Relaxed structures: Ta2NiAl3

In Ta2NiAl3, a fraction x of the Ni atoms was replaced by Co. Every composition used one cell of 24 atoms with 4 of these sites, and the atoms and the lattice relaxed.

Ta2NiAl3 (R-3m), relaxed in PBEsol (VASP):
{"group": "R-3m", "cell": {"a": 5.067, "c": 11.732}, "sites": [["Al", "9d", 0, 0.5, 0.5], ["Ni", "3a", 0, 0, 0], ["Ta", "6c", 0, 0, 0.3779]]}

Ta2NiAl3 (R-3m), relaxed in BEEF-vdW (VASP):
{"group": "R-3m", "cell": {"a": 5.108, "c": 11.867}, "sites": [["Al", "9d", 0, 0.5, 0.5], ["Ni", "3a", 0, 0, 0], ["Ta", "6c", 0, 0, 0.3777]]}

Ta8CoNi3Al12 (R-3m), relaxed in PBEsol (VASP):
{"group": "R-3m", "cell": {"a": 10.129, "c": 11.73}, "sites": [["Al", "18g", 0, 0.2499, 0.5], ["Al", "18h", 0.083, 0.166, 0.1662], ["Co", "3a", 0, 0, 0], ["Ni", "9e", 0, 0.5, 0], ["Ta", "6c", 0, 0, 0.3781], ["Ta", "18h", 0.0013, 0.5007, 0.6226]]}

Ta8CoNi3Al12 (R-3m), relaxed in BEEF-vdW (VASP):
{"group": "R-3m", "cell": {"a": 10.208, "c": 11.866}, "sites": [["Al", "18g", 0, 0.25, 0.5], ["Al", "18h", 0.083, 0.166, 0.1661], ["Co", "3a", 0, 0, 0], ["Ni", "9e", 0, 0.5, 0], ["Ta", "6c", 0, 0, 0.3778], ["Ta", "18h", 0.0012, 0.5006, 0.6228]]}

Ta4CoNiAl6 (P2/m), relaxed in r2SCAN (VASP):
{"group": "P2/m", "cell": {"a": 4.898, "b": 5.067, "c": 7.053, "beta": 92.88}, "sites": [["Al", "1d", 0.5, 0, 0], ["Al", "1f", 0, 0.5, 0.5], ["Al", "4o", 0.249, 0.2489, 0.2492], ["Co", "1a", 0, 0, 0], ["Ni", "1h", 0.5, 0.5, 0.5], ["Ta", "2m", 0.2445, 0, 0.6233], ["Ta", "2n", 0.2532, 0.5, 0.8777]]}

Ta4CoNiAl6 (P2/m), relaxed in PBEsol (VASP):
{"group": "P2/m", "cell": {"a": 4.881, "b": 5.061, "c": 7.033, "beta": 93.05}, "sites": [["Al", "1d", 0.5, 0, 0], ["Al", "1f", 0, 0.5, 0.5], ["Al", "4o", 0.2492, 0.2489, 0.2493], ["Co", "1a", 0, 0, 0], ["Ni", "1h", 0.5, 0.5, 0.5], ["Ta", "2m", 0.2433, 0, 0.6234], ["Ta", "2n", 0.2532, 0.5, 0.8783]]}

Ta4CoNiAl6 (P2/m), relaxed in BEEF-vdW (VASP):
{"group": "P2/m", "cell": {"a": 4.931, "b": 5.099, "c": 7.097, "beta": 92.82}, "sites": [["Al", "1d", 0.5, 0, 0], ["Al", "1f", 0, 0.5, 0.5], ["Al", "4o", 0.2491, 0.2489, 0.2492], ["Co", "1a", 0, 0, 0], ["Ni", "1h", 0.5, 0.5, 0.5], ["Ta", "2m", 0.244, 0, 0.6235], ["Ta", "2n", 0.2529, 0.5, 0.8779]]}

Ta8Co3NiAl12 (R-3m), relaxed in PBEsol (VASP):
{"group": "R-3m", "cell": {"a": 10.12, "c": 11.715}, "sites": [["Al", "18g", 0, 0.2501, 0.5], ["Al", "18h", 0.0836, 0.1673, 0.1672], ["Co", "9e", 0, 0.5, 0], ["Ni", "3a", 0, 0, 0], ["Ta", "6c", 0, 0, 0.377], ["Ta", "18h", 0.001, 0.5005, 0.3775]]}

Ta8Co3NiAl12 (R-3m), relaxed in BEEF-vdW (VASP):
{"group": "R-3m", "cell": {"a": 10.196, "c": 11.859}, "sites": [["Al", "18f", 0, 0.2501, 0], ["Al", "18h", 0.0836, 0.1673, 0.6673], ["Co", "9d", 0, 0.5, 0.5], ["Ni", "3b", 0, 0, 0.5], ["Ta", "6c", 0, 0, 0.1232], ["Ta", "18h", 0.0009, 0.5004, 0.8773]]}

Ta2CoAl3 (R-3m), relaxed in PBEsol (VASP):
{"group": "R-3m", "cell": {"a": 5.059, "c": 11.708}, "sites": [["Al", "9d", 0, 0.5, 0.5], ["Co", "3a", 0, 0, 0], ["Ta", "6c", 0, 0, 0.3773]]}

Ta2CoAl3 (R-3m), relaxed in BEEF-vdW (VASP):
{"group": "R-3m", "cell": {"a": 5.095, "c": 11.853}, "sites": [["Al", "9d", 0, 0.5, 0.5], ["Co", "3a", 0, 0, 0], ["Ta", "6c", 0, 0, 0.377]]}
